Relaxed structures from a DFT study of a Ge dangling bond (backed by two Si and one Ge) near the interface of SiO2 on relaxed Si0.75Ge0.25(001)

They can include metastable forms and reference structures, such as a clean host or a free molecule. Learned potentials proposed many of the starting structures, and made any amorphous part.

A periodic cell (Ge48H7O144Si224, net moment 1 μB), relaxed in HSE06:
423
Lattice="10.9898 10.9898 0 -10.9898 10.9898 0 0.0872 0.6446 30.3031" pbc="T T T"
H -8.269 8.34 0.056
H 2.723 8.34 0.054
O -0.378 5.274 0.153
O -0.379 16.263 0.153
O -0.082 0.351 0.336
O -0.08 11.348 0.332
O -5.691 9.111 0.436
O 5.295 9.115 0.44
O -7.471 10.929 0.416
O 3.519 10.937 0.411
Ge -4.387 12.192 0.549
Ge 1.714 7.315 0.561
Ge 6.606 12.192 0.553
Ge 1.712 18.304 0.561
Si 4.684 4.714 0.725
Si 4.684 15.699 0.726
Si 0.956 1.516 0.825
Si -4.422 6.259 0.753
Si -1.13 10.185 0.809
Si 9.858 10.181 0.818
Si 0.953 12.516 0.828
Si -4.422 17.251 0.755
Si -1.491 4.37 0.909
Si -1.491 15.36 0.911
Si -5.222 8.229 1.742
Si 5.768 8.231 1.744
Si -8.258 11.384 1.813
Si 2.732 11.389 1.808
Si 2.865 5.698 1.905
Si 0.102 8.492 1.945
Si -5.405 13.894 1.944
Si 5.587 13.894 1.948
Si 2.865 16.686 1.904
Si 0.102 19.479 1.95
Si -2.792 11.199 2.064
Si 8.199 11.2 2.07
Si -0.155 2.967 2.179
Si -0.16 13.958 2.187
Si -2.784 5.658 2.281
Si -2.785 16.649 2.282
Si -6.793 7.111 3.238
Si 4.197 7.112 3.239
Si -9.453 9.823 3.247
Si 1.536 9.826 3.242
Si 1.441 4.329 3.275
Si -1.312 7.15 3.337
Si -4.045 9.664 3.283
Si 6.944 9.665 3.286
Si -6.854 12.605 3.273
Si 4.135 12.605 3.273
Si 1.441 15.319 3.277
Si -1.313 18.138 3.341
Si -1.463 1.564 3.482
Si -4.067 4.153 3.475
Si -1.467 12.552 3.483
Si -4.069 15.142 3.473
Ge -5.488 11.109 4.604
Ge 5.5 11.11 4.605
Si 2.796 2.97 4.672
Ge -5.49 5.656 4.679
Ge 0.05 5.695 4.675
Ge 5.499 5.656 4.679
Si -8.136 8.46 4.655
Si -2.657 8.452 4.739
Si 2.852 8.463 4.652
Si 8.332 8.452 4.742
Ge -10.924 11.137 4.668
Ge 0.065 11.137 4.667
Si 2.796 13.96 4.672
Ge 0.05 16.684 4.678
Si -2.716 2.911 4.89
Si -2.719 13.899 4.89
Ge 1.436 1.582 6.078
Si -1.31 4.32 6.127
Si 4.128 4.303 6.099
Ge -4.048 7.041 6.086
Ge 1.457 7.097 6.069
Si -6.828 9.791 6.078
Si -1.306 9.793 6.114
Si 4.159 9.791 6.078
Ge -4.122 12.476 6.138
Ge 6.868 12.477 6.137
Ge 1.435 12.571 6.077
Si -1.311 15.307 6.128
Si 4.129 15.293 6.098
Ge -4.05 18.031 6.088
Ge 1.458 18.085 6.072
Si -1.306 20.783 6.115
Si -5.453 8.443 7.443
Si 5.534 8.443 7.443
Si 0.051 2.949 7.472
Si -2.679 5.667 7.487
Si 2.795 5.679 7.465
Si 0.049 8.438 7.481
Si -2.673 11.14 7.487
Si 8.317 11.141 7.486
Si -8.174 11.161 7.454
Si 2.813 11.161 7.456
Si -5.492 13.92 7.468
Si 0.051 13.936 7.472
Si 5.498 13.921 7.468
Si -2.679 16.655 7.486
Si 2.797 16.667 7.466
Si 0.05 19.428 7.481
Si -1.328 1.573 8.81
Si -4.057 4.269 8.805
Si 1.437 4.295 8.812
Si -6.829 7.075 8.792
Si -1.34 7.07 8.825
Si 4.159 7.075 8.793
Si -9.537 9.788 8.818
Si -4.055 9.773 8.807
Si 1.451 9.788 8.82
Si 6.931 9.774 8.805
Si -6.849 12.559 8.824
Si -1.327 12.56 8.811
Si 4.14 12.56 8.823
Si -4.057 15.257 8.805
Si 1.439 15.281 8.812
Si -1.34 18.058 8.824
Si -2.674 2.932 10.182
Ge 0.023 5.647 10.185
Si -8.168 8.428 10.188
Si -2.705 8.438 10.182
Si 2.82 8.429 10.191
Ge -5.441 11.168 10.183
Ge 0.056 11.169 10.198
Ge 5.548 11.17 10.184
Si -8.184 13.942 10.184
Si -2.673 13.919 10.182
Si 2.807 13.94 10.187
Ge 0.024 16.633 10.182
Ge -5.466 16.653 10.16
Ge 5.525 16.654 10.161
Si -2.709 19.427 10.177
Ge 0.058 22.161 10.192
Si -1.352 20.772 11.54
Si -1.343 4.27 11.593
Ge 1.441 7.029 11.585
Ge -4.077 7.063 11.585
Si -6.812 9.784 11.57
Si -1.349 9.78 11.552
Si 4.177 9.786 11.571
Ge -9.535 12.592 11.617
Ge -4.033 12.571 11.611
Ge 1.458 12.588 11.621
Ge 6.953 12.577 11.612
Si -6.836 15.287 11.568
Si -1.34 15.256 11.592
Si 4.155 15.287 11.568
Ge 1.444 18.015 11.579
Ge -4.078 18.052 11.584
Si -2.702 5.651 12.934
Si -0.006 8.402 12.896
Si -8.124 11.173 12.941
Si 2.872 11.172 12.949
Si -5.438 13.997 12.946
Si -2.703 16.636 12.929
Si -0.012 19.388 12.877
Si 0.045 2.972 13.004
Si 2.792 5.608 12.98
Si -5.487 8.424 12.973
Si 5.502 8.425 12.971
Si -2.647 11.148 12.965
Si 8.346 11.152 12.955
Si 0.047 13.959 13.005
Si 5.553 14.003 12.954
Si 2.794 16.595 12.98
Si 1.384 20.769 14.127
Si 1.404 9.782 14.152
Si -1.33 6.984 14.272
Si 4.081 7.053 14.302
Si -4.01 9.734 14.275
Si 6.991 9.731 14.261
Si -6.73 12.586 14.283
Si -1.323 12.578 14.323
Si 4.255 12.585 14.293
Si 9.663 12.582 14.32
Si -4.106 15.383 14.342
Si 6.883 15.395 14.349
Si -1.326 17.969 14.262
Si 4.077 18.043 14.302
Si 1.447 4.271 14.42
Si 1.449 15.258 14.422
Si -2.645 8.37 15.639
Si 2.658 8.414 15.586
Ge 0.096 11.142 15.628
Ge -5.303 11.169 15.638
Ge 5.722 11.183 15.624
Si -2.699 13.999 15.621
Si 8.297 14.011 15.621
Si -2.642 19.354 15.625
Si 2.638 19.412 15.56
Ge 0.088 22.126 15.617
Si -8.154 13.816 15.728
Si 2.836 13.817 15.74
Ge 0.062 5.725 15.799
Ge 5.471 5.803 15.766
Ge 0.059 16.711 15.796
Ge 5.471 16.806 15.779
Ge -7.234 10.15 16.686
Ge 3.788 10.169 16.67
Si -0.869 9.346 16.833
Si -8.966 11.814 16.82
Si 2.037 11.81 16.831
Si -0.874 20.331 16.829
Si 0.869 7.7 16.966
Si -3.88 12.569 16.995
Si 7.121 12.582 16.997
Si 0.865 18.687 16.959
Si -4.094 7.245 17.13
Si 6.89 7.242 17.102
Si -6.789 15.226 17.061
Si 4.203 15.23 17.067
Ge -1.229 4.134 17.168
Ge -1.24 15.124 17.164
H -0.223 3.069 17.619
H -0.234 14.062 17.624
O -2.651 11.966 17.927
O 8.35 11.977 17.928
O -3.448 6.111 18.091
O 6.292 8.393 18.121
H -7.044 9.751 18.14
O -3.453 17.12 18.089
O 3.272 5.063 18.177
O -4.667 8.384 18.176
Si -5.531 13.617 18.245
O 3.274 16.061 18.178
Si 5.464 13.619 18.252
O -1.266 9.779 18.379
O -1.283 20.761 18.374
O -9.147 11.672 18.483
O 1.86 11.662 18.494
O 1.09 7.593 18.616
O -6.658 12.491 18.641
O 1.088 18.579 18.609
O 4.345 12.488 18.66
Si -2.26 5.404 18.919
Si -2.269 16.401 18.911
Si -2.159 10.937 19.067
Si 8.816 10.929 19.063
O 0.866 5.107 19.299
O 0.867 16.097 19.306
O 2.234 2.958 19.376
Si 2.358 4.532 19.405
O -1.242 6.564 19.445
Si -8.09 12.498 19.392
Si 2.909 12.5 19.401
O 2.244 13.951 19.37
Si 2.362 15.525 19.406
O -1.244 17.552 19.441
Si -4.532 9.05 19.645
Si 6.419 9.053 19.593
O 7.446 10.292 19.643
Si 0.357 6.599 19.661
O -3.51 10.292 19.677
O -4.938 14.134 19.659
O 6.069 14.133 19.662
Si 0.354 17.589 19.658
O 4.951 9.566 20.082
O -2.929 4.719 20.232
O -5.987 9.574 20.158
O -1.28 11.692 20.213
O 9.691 11.668 20.221
O -2.943 15.713 20.22
O 6.941 7.977 20.7
Si -4.388 15.19 20.726
Si 6.612 15.188 20.733
O 2.959 4.916 20.842
O -4.011 7.981 20.757
O 2.966 15.913 20.841
O 3.776 7.376 20.872
O -7.826 12.055 20.909
O 3.157 12.072 20.926
O -5.47 16.381 20.856
O 5.53 16.38 20.856
O 3.795 18.37 20.892
O 0.746 6.909 21.19
O 0.732 17.908 21.189
Si 4.174 8.869 21.332
Si 4.094 5.889 21.408
Si -6.796 8.865 21.378
Si 4.106 16.875 21.414
Si -0.712 11.329 21.689
Si 10.286 11.315 21.689
O -8.111 9.671 21.83
O 2.867 9.673 21.807
O -1.014 9.761 21.891
O -10.107 11.517 21.913
O 0.875 11.507 21.929
O -0.968 20.733 21.901
Si -8.531 11.219 22.089
Si 2.454 11.218 22.094
O -4.219 14.42 22.123
O 6.772 14.419 22.132
Si 6.72 8.044 22.308
Si -4.259 8.038 22.361
O 5.261 8.724 22.547
O -5.725 8.703 22.603
Si 0.428 6.658 22.749
Si 0.429 17.645 22.749
O 9.492 12.146 22.817
O -1.502 12.173 22.809
O -4.152 17.557 22.925
O 4.016 5.857 23.015
O -4.146 6.551 22.952
O 7.83 8.941 23.033
O 4.029 16.828 23.02
O -0.068 5.171 23.146
O -0.875 7.513 23.116
O -3.161 8.935 23.107
O -0.073 16.156 23.136
O -0.863 18.503 23.149
Si -1.557 8.947 23.16
Si -1.56 19.931 23.155
O 1.739 7.008 23.637
O -7.991 11.61 23.558
O 3.001 11.597 23.564
Si -4.623 14.079 23.643
O 1.749 17.982 23.626
O -5.96 13.2 23.738
O 5.02 13.206 23.741
Si 6.37 14.066 23.65
Si 3.085 6.34 24.248
Si 9.087 12.838 24.216
Si -1.901 12.85 24.218
Si 3.09 17.314 24.247
O 7.515 13.131 24.262
O -3.466 13.169 24.27
O -1.086 3.205 24.368
Si -0.959 4.79 24.447
Si -3.953 5.875 24.407
O -1.063 14.193 24.395
O -4.788 15.482 24.441
Si -0.963 15.783 24.441
Si -3.963 16.876 24.38
O 6.228 15.462 24.465
O -2.408 16.497 24.524
O -2.393 5.522 24.552
O -1.143 9.554 24.56
Si -7.041 12.387 24.614
Si 3.947 12.382 24.617
O -1.221 20.547 24.572
O 2.764 16.029 25.149
O 2.766 5.054 25.154
O 3.886 7.411 25.152
O 3.884 18.386 25.155
O 3.042 13.449 25.413
O -7.941 13.462 25.401
O -4.516 6.931 25.506
O 6.477 6.944 25.484
O -1.6 11.919 25.492
O 9.409 11.934 25.505
O -6.351 11.43 25.735
O 4.648 11.431 25.736
O -0.176 5.185 25.795
Si -0.937 10.499 25.809
O -0.189 16.206 25.787
Si -0.957 21.483 25.815
O 0.659 10.639 26.011
O 0.644 21.584 26.001
Si 3.151 3.876 26.172
Si -5.874 7.519 26.205
Si 5.123 7.527 26.196
Si 3.151 14.858 26.175
O -5.778 9.062 26.682
O 5.221 9.066 26.682
O -6.4 15.073 26.873
O 4.592 15.069 26.871
Si -6.512 10.465 27.041
Si 4.488 10.469 27.044
O -1.601 9.848 27.133
O -1.619 20.846 27.146
O -8.095 10.25 27.29
O 2.905 10.257 27.296
O 2.143 3.862 27.405
Si -0.43 5.118 27.378
Si -9.578 10.833 27.401
Si 1.425 10.848 27.415
O 2.148 14.861 27.412
Si -0.434 16.118 27.371
O 4.873 6.614 27.506
O 4.86 17.6 27.517
O -1.921 5.64 27.736
O -9.67 12.397 27.729
O -1.925 16.633 27.736
O 1.34 12.406 27.765
O -0.288 14.591 27.936
O -0.29 3.595 27.954
Si -5.859 16.083 28.008
Si 5.129 16.078 28.01
O 0.655 17.118 28.049
O 0.658 6.123 28.051
O -4.297 15.702 28.148
O 6.693 15.705 28.145
Si 1.16 2.916 28.236
Si 1.161 13.921 28.244
O -5.945 11.078 28.449
O 0.619 10.009 28.536
O 5.056 11.082 28.451
O 0.609 20.999 28.537
Si -0.939 9.533 28.57
Si -0.948 20.523 28.577
Si -3.051 5.431 28.866
Si -3.052 16.421 28.868
O -0.901 7.981 28.955
O -0.907 18.97 28.957
Si 0.301 6.971 29.387
Si 0.298 17.962 29.387
O -3.617 6.809 29.544
O -6.564 15.939 29.458
O 4.427 15.924 29.461
O -3.619 17.798 29.545
H -3.584 13.376 29.624
H 7.411 13.376 29.628
O -1.749 10.312 29.723
O 9.234 10.307 29.735
O 1.544 2.964 29.796
O 1.529 13.986 29.808
O -2.435 4.481 30.041
O -2.434 15.47 30.042
Si -5.923 11.207 30.09
Si 5.07 11.211 30.092

A periodic cell (Ge48H7O144Si224, charge -1), relaxed in HSE06:
423
Lattice="10.9898 10.9898 0 -10.9898 10.9898 0 0.0872 0.6446 30.3031" pbc="T T T"
H 2.72 8.335 0.05
O -0.384 5.275 0.149
H -8.272 8.338 0.052
O -0.388 16.272 0.149
O -0.08 0.362 0.329
O -0.077 11.351 0.328
O -5.697 9.112 0.435
O 5.294 9.112 0.441
O -7.473 10.935 0.407
O 3.518 10.934 0.41
Ge 1.711 7.312 0.56
Ge -4.387 12.192 0.551
Ge 6.603 12.192 0.554
Ge 1.71 18.304 0.56
Si 4.685 4.711 0.727
Si 4.683 15.701 0.725
Si 0.955 1.526 0.832
Si -4.421 6.26 0.753
Si -1.127 10.188 0.805
Si 9.861 10.188 0.806
Si 0.958 12.516 0.829
Si -4.42 17.25 0.755
Si -1.492 4.37 0.911
Si -1.492 15.361 0.911
Si -5.224 8.23 1.741
Si 5.766 8.228 1.745
Si -8.258 11.386 1.809
Si 2.733 11.385 1.811
Si 2.865 5.696 1.905
Si 0.1 8.492 1.944
Si -5.405 13.893 1.948
Si 5.584 13.894 1.948
Si 2.864 16.687 1.903
Si 0.098 19.482 1.945
Si -2.79 11.199 2.063
Si 8.2 11.198 2.066
Si -0.161 2.969 2.188
Si -0.158 13.959 2.184
Si -2.786 5.658 2.282
Si -2.786 16.647 2.284
Si -6.794 7.111 3.238
Si 4.196 7.11 3.241
Si -9.456 9.825 3.242
Si 1.534 9.824 3.244
Si 1.44 4.33 3.279
Si -1.314 7.151 3.338
Si -4.046 9.665 3.281
Si 6.943 9.664 3.284
Si -6.857 12.604 3.272
Si 4.134 12.604 3.274
Si 1.44 15.32 3.278
Si -1.315 18.14 3.339
Si -1.468 1.562 3.485
Si -4.07 4.153 3.475
Si -1.467 12.553 3.482
Si -4.07 15.142 3.477
Ge -5.49 11.109 4.603
Ge 5.5 11.109 4.606
Si 2.793 2.969 4.673
Ge -5.494 5.656 4.681
Ge 0.047 5.696 4.677
Ge 5.497 5.655 4.683
Si -8.14 8.461 4.652
Si -2.66 8.453 4.74
Si 2.85 8.461 4.654
Si 8.33 8.452 4.742
Ge -10.927 11.136 4.668
Ge 0.063 11.137 4.668
Si 2.793 13.959 4.673
Ge 0.047 16.685 4.677
Si -2.721 2.909 4.892
Si -2.72 13.898 4.891
Ge 1.432 1.582 6.079
Si -1.314 4.319 6.128
Si 4.125 4.302 6.101
Ge -4.052 7.042 6.088
Ge 1.454 7.097 6.073
Si -6.833 9.791 6.076
Si -1.309 9.793 6.115
Si 4.157 9.791 6.08
Si 9.681 9.793 6.116
Ge -4.125 12.475 6.139
Ge 6.865 12.476 6.141
Ge 1.433 12.571 6.079
Si -1.313 15.307 6.128
Si 4.126 15.292 6.1
Ge -4.052 18.031 6.09
Ge 1.455 18.087 6.072
Si -5.46 8.444 7.442
Si 5.531 8.443 7.446
Si 0.047 2.948 7.474
Si -2.683 5.666 7.488
Si 2.792 5.678 7.468
Si 0.046 8.439 7.483
Si -2.676 11.139 7.488
Si 8.313 11.139 7.489
Si -8.178 11.16 7.456
Si 2.811 11.16 7.458
Si -5.495 13.92 7.47
Si 0.047 13.937 7.473
Si 5.493 13.92 7.471
Si -2.682 16.654 7.489
Si 2.792 16.668 7.467
Si 0.046 19.428 7.483
Si -1.332 1.573 8.813
Si 1.432 4.295 8.815
Si -6.833 7.074 8.793
Si -1.345 7.07 8.826
Si 4.155 7.075 8.796
Si -9.541 9.788 8.821
Si -4.063 9.773 8.805
Si 1.448 9.788 8.823
Si 6.927 9.775 8.809
Si -6.854 12.56 8.826
Si -1.33 12.559 8.814
Si 4.137 12.559 8.827
Si -4.061 15.257 8.808
Si 1.435 15.282 8.814
Si 6.928 15.258 8.808
Si -1.343 18.059 8.827
Si -2.68 2.929 10.186
Ge 0.019 5.648 10.188
Si -8.173 8.426 10.191
Si -2.715 8.438 10.179
Si 2.817 8.429 10.195
Ge -5.444 11.171 10.185
Ge 0.053 11.17 10.201
Ge 5.544 11.169 10.191
Si -8.188 13.944 10.187
Si -2.675 13.919 10.184
Si 2.801 13.94 10.188
Ge 0.02 16.633 10.186
Ge -5.469 16.653 10.164
Ge 5.518 16.652 10.163
Si -2.713 19.426 10.18
Ge 0.051 22.159 10.197
Si -1.359 9.778 11.547
Si -1.362 20.774 11.547
Si -1.349 4.271 11.594
Ge 1.434 7.031 11.588
Ge -4.08 7.061 11.586
Si -6.815 9.785 11.569
Si 4.173 9.785 11.577
Ge -9.542 12.595 11.618
Ge -4.035 12.572 11.617
Ge 1.459 12.585 11.625
Ge 6.947 12.578 11.62
Si -6.844 15.292 11.573
Si -1.342 15.254 11.597
Si 4.153 15.281 11.572
Ge 1.441 18.011 11.585
Ge -4.085 18.055 11.588
Si -2.71 5.648 12.94
Si -0.014 8.409 12.892
Si -8.126 11.176 12.938
Si -5.439 14.004 12.949
Si -2.707 16.638 12.93
Si -0.019 19.387 12.878
Si 0.038 2.974 13.007
Si 2.793 5.618 12.989
Si -5.491 8.425 12.972
Si 5.499 8.424 12.979
Si -2.646 11.149 12.967
Si 8.331 11.146 12.968
Si 2.867 11.171 12.956
Si 0.046 13.956 13.009
Si 5.537 13.991 12.965
Si 2.79 16.586 12.985
Si 1.397 9.777 14.145
Si 1.381 20.772 14.123
Si -1.331 6.984 14.268
Si 4.048 7.088 14.315
Si -4.01 9.731 14.274
Si 6.96 9.75 14.282
Si -6.732 12.589 14.282
Si -1.314 12.568 14.331
Si 4.268 12.556 14.309
Si 9.649 12.587 14.32
Si -1.331 17.969 14.268
Si 4.076 18.042 14.299
Si 1.438 4.279 14.419
Si 1.464 15.233 14.431
Si -4.112 15.395 14.351
Si 6.873 15.387 14.35
Si -2.642 8.37 15.638
Si 2.697 8.517 15.602
Ge -5.303 11.171 15.635
Ge 0.129 11.152 15.635
Si -2.696 14.001 15.616
Si 8.267 13.992 15.634
Si -2.656 19.358 15.622
Si 2.635 19.414 15.553
Ge 0.082 22.13 15.608
Ge 5.598 11.085 15.681
Si -8.157 13.823 15.723
Si 2.831 13.761 15.749
Ge 0.059 5.733 15.805
Ge 5.456 5.831 15.763
Ge 0.066 16.702 15.788
Ge 5.459 16.803 15.784
Ge -7.238 10.154 16.681
Si -0.854 9.349 16.813
Si -8.97 11.82 16.811
Si -0.88 20.332 16.816
Si 0.902 7.718 16.935
Si 2.125 11.691 16.854
Si 0.859 18.688 16.947
Si 7.071 12.521 16.96
Si -3.878 12.573 16.992
Si -4.097 7.247 17.126
Si 6.9 7.232 17.121
Ge 3.869 9.99 17.084
Si -6.786 15.234 17.053
Si 4.188 15.209 17.051
Ge -1.247 4.134 17.162
Ge -1.222 15.109 17.16
H -0.238 3.074 17.623
H -0.214 14.046 17.61
O -2.65 11.973 17.928
O 8.32 11.955 17.91
O -3.453 6.12 18.1
H -7.05 9.754 18.135
O -3.451 17.061 18.06
O 3.277 5.06 18.178
O -4.668 8.391 18.173
O 6.367 8.359 18.196
Si -5.53 13.624 18.24
Si 5.47 13.624 18.232
O 3.253 16.016 18.18
O -1.262 9.778 18.364
O -1.27 20.767 18.364
O -9.15 11.68 18.476
O 1.821 11.7 18.515
O 1.101 7.602 18.596
O -6.662 12.504 18.647
O 1.08 18.59 18.601
O 4.319 12.561 18.71
Si -2.255 5.417 18.918
Si -2.257 16.381 18.901
Si 8.825 10.936 19.048
Si -2.146 10.936 19.055
O 0.871 5.119 19.302
O 0.849 16.11 19.3
O 2.223 2.964 19.385
Si 2.36 4.538 19.404
O -1.234 6.582 19.428
Si -8.097 12.507 19.388
Si 2.876 12.516 19.426
Si 2.337 15.522 19.418
O -1.258 17.56 19.426
O 2.185 13.954 19.469
Si 0.365 6.618 19.64
Si -4.522 9.059 19.639
O 6.137 14.156 19.612
Si 0.341 17.602 19.646
Si 6.467 9.05 19.651
O -3.496 10.294 19.675
O 7.487 10.292 19.687
O -4.934 14.134 19.659
O -5.972 9.593 20.161
O 5.016 9.572 20.167
O -1.266 11.686 20.206
O 9.716 11.686 20.195
O -2.926 15.701 20.221
O -2.913 4.76 20.257
Si -4.375 15.187 20.724
Si 6.625 15.199 20.714
O 2.973 4.92 20.84
O -4.006 7.988 20.754
O 6.994 7.987 20.771
O 2.942 15.953 20.843
O 5.521 16.371 20.839
O 3.8 7.377 20.894
O -7.845 12.058 20.908
O 3.151 12.053 20.942
O -5.45 16.383 20.859
O 3.816 18.386 20.884
O 0.745 6.923 21.178
O 0.72 17.922 21.18
Si 4.112 5.884 21.41
Si -6.779 8.878 21.375
Si 4.201 8.863 21.376
Si 4.108 16.887 21.402
Si -0.708 11.312 21.681
Si 10.274 11.313 21.669
O -8.098 9.672 21.835
O 2.884 9.656 21.844
O -1.024 9.746 21.877
O -10.119 11.477 21.924
O -1.033 20.738 21.876
O 0.874 11.476 21.953
Si -8.536 11.215 22.088
Si 2.456 11.2 22.108
O -4.215 14.419 22.127
O 6.758 14.415 22.111
Si -4.252 8.038 22.356
Si 6.734 8.039 22.369
O -5.712 8.713 22.605
O 5.266 8.696 22.61
Si 0.441 6.657 22.735
Si 0.428 17.65 22.738
O -1.503 12.154 22.803
O 9.494 12.161 22.796
O -4.149 6.546 22.938
O 4.034 5.834 23.02
O 4.038 16.843 23.012
O -4.14 17.539 22.956
O -0.062 5.171 23.136
O -0.852 7.514 23.134
O -3.152 8.918 23.12
O 7.829 8.928 23.134
O -0.072 16.163 23.136
O -0.863 18.508 23.143
Si -1.547 8.942 23.158
Si -1.556 19.938 23.162
O 1.757 6.995 23.622
O -7.999 11.617 23.558
O 2.997 11.588 23.581
Si -4.618 14.069 23.643
Si 6.365 14.066 23.63
O 1.75 17.983 23.617
O -5.965 13.204 23.74
O 5.019 13.2 23.738
Si 3.097 6.327 24.242
Si -1.9 12.84 24.205
Si 9.086 12.845 24.196
O 7.516 13.138 24.243
Si 3.093 17.317 24.236
O -3.469 13.141 24.262
O -1.083 3.208 24.364
Si -0.957 4.795 24.435
Si -3.955 5.871 24.392
O -1.073 14.192 24.369
Si -0.955 15.779 24.441
Si -3.951 16.86 24.407
O -2.394 5.522 24.542
O -1.131 9.57 24.55
O -4.765 15.461 24.463
O 6.226 15.459 24.451
O -1.126 20.57 24.548
Si -7.044 12.387 24.613
Si 3.95 12.379 24.62
O -2.392 16.501 24.557
O 2.771 16.027 25.137
O 2.769 5.046 25.153
O 3.891 7.398 25.154
O 3.88 18.387 25.156
O 3.05 13.449 25.417
O -7.942 13.456 25.414
O -4.519 6.926 25.495
O -1.584 11.93 25.492
O 9.399 11.937 25.486
O -4.51 17.914 25.512
O -6.35 11.427 25.731
O 4.655 11.431 25.742
O -0.179 5.189 25.788
Si -0.926 10.505 25.803
O -0.172 16.176 25.791
Si -0.929 21.506 25.802
O 0.67 10.64 26.011
O 0.666 21.646 26.012
Si 3.156 3.875 26.176
Si -5.872 7.518 26.197
Si 5.122 7.518 26.204
Si 3.155 14.862 26.17
O -5.769 9.062 26.675
O 5.223 9.06 26.684
O -6.393 15.072 26.872
O 4.594 15.076 26.869
Si -6.502 10.464 27.038
Si 4.494 10.465 27.045
O -1.592 9.852 27.126
O -1.595 20.851 27.125
O -8.083 10.245 27.296
O 2.911 10.251 27.299
O 2.154 3.874 27.415
Si -0.429 5.117 27.371
Si 1.433 10.847 27.415
Si -9.558 10.85 27.417
O 2.15 14.863 27.407
Si -0.426 16.107 27.374
O 4.861 6.613 27.52
O 4.867 17.605 27.515
O -1.921 5.634 27.736
O -1.919 16.625 27.736
O -9.625 12.407 27.776
O 1.355 12.405 27.767
O -0.28 3.593 27.945
O 0.656 6.123 28.048
O -0.281 14.584 27.951
Si -5.859 16.081 28.012
Si 5.131 16.083 28.009
O 0.658 17.114 28.05
O -4.295 15.707 28.147
O 6.693 15.704 28.147
Si 1.173 13.919 28.248
Si 1.174 2.932 28.252
O -5.934 11.078 28.446
O 0.623 10.01 28.536
O 5.061 11.077 28.453
O 0.62 21.003 28.535
Si -0.935 9.535 28.565
Si -0.938 20.529 28.563
Si -3.049 5.428 28.867
O -0.901 7.983 28.948
Si -3.047 16.42 28.868
O -0.902 18.975 28.942
Si 0.299 6.97 29.384
Si 0.297 17.964 29.383
O -3.613 6.807 29.544
O -6.562 15.926 29.462
O 4.426 15.93 29.458
O -3.612 17.799 29.545
H -3.586 13.376 29.623
H 7.405 13.373 29.626
O -1.745 10.315 29.717
O 9.242 10.316 29.718
O 1.538 3 29.815
O 1.545 13.983 29.81
O -2.434 4.477 30.043
O -2.434 15.468 30.043
Si -5.922 11.209 30.088
Si 5.07 11.208 30.094
